Relaxed crystal structures

NaAlSnSe4 (I-4), relaxed in r2SCAN+rVV10:
{"group": "I-4", "cell": {"a": 6.541, "c": 9.381}, "sites": [["Na", "2a", 0, 0, 0], ["Al", "2c", 0, 0.5, 0.25], ["Sn", "2b", 0, 0, 0.5], ["Se", "8g", 0.215, 0.2409, 0.3502]]}

NaAlSiTe4 (I-4), relaxed in r2SCAN+rVV10:
{"group": "I-4", "cell": {"a": 6.896, "c": 9.68}, "sites": [["Na", "2a", 0, 0, 0], ["Al", "2c", 0, 0.5, 0.25], ["Si", "2b", 0, 0, 0.5], ["Te", "8g", 0.2108, 0.2184, 0.3557]]}

AuAlGeS4 (I-4), relaxed in r2SCAN+rVV10:
{"group": "I-4", "cell": {"a": 5.453, "c": 9.992}, "sites": [["Au", "2a", 0, 0, 0], ["Al", "2c", 0, 0.5, 0.25], ["Ge", "2b", 0, 0, 0.5], ["S", "8g", 0.233, 0.226, 0.3642]]}

AgAlGeSe4 (I-4), relaxed in r2SCAN+rVV10:
{"group": "I-4", "cell": {"a": 5.9, "c": 10.234}, "sites": [["Ag", "2a", 0, 0, 0], ["Ge", "2c", 0, 0.5, 0.25], ["Al", "2b", 0, 0, 0.5], ["Se", "8g", 0.2311, 0.2354, 0.3632]]}

NaAlSnSe4 (I-4), no spin, relaxed in r2SCAN+rVV10:
{"group": "I-4", "cell": {"a": 5.484, "c": 13.751}, "sites": [["Al", "2a", 0, 0, 0], ["Na", "2c", 0, 0.5, 0.25], ["Sn", "2b", 0, 0, 0.5], ["Se", "8g", 0.2802, 0.244, 0.3887]]}

LiPbAlS4 (I-4), relaxed in r2SCAN:
{"group": "I-4", "cell": {"a": 5.747, "c": 10.265}, "sites": [["Li", "2a", 0, 0, 0], ["Al", "2c", 0, 0.5, 0.25], ["Pb", "2b", 0, 0, 0.5], ["S", "8g", 0.2439, 0.2645, 0.3605]]}

AgAlSnS4 (I-4), relaxed in r2SCAN+rVV10:
{"group": "I-4", "cell": {"a": 5.632, "c": 10.3}, "sites": [["Ag", "2a", 0, 0, 0], ["Sn", "2c", 0, 0.5, 0.25], ["Al", "2b", 0, 0, 0.5], ["S", "8g", 0.2376, 0.2197, 0.3706]]}

LiAlSnSe4 (I-4), relaxed in r2SCAN:
{"group": "I-4", "cell": {"a": 5.927, "c": 10.684}, "sites": [["Li", "2a", 0, 0, 0], ["Al", "2c", 0, 0.5, 0.25], ["Sn", "2b", 0, 0, 0.5], ["Se", "8g", 0.2456, 0.2489, 0.3613]]}
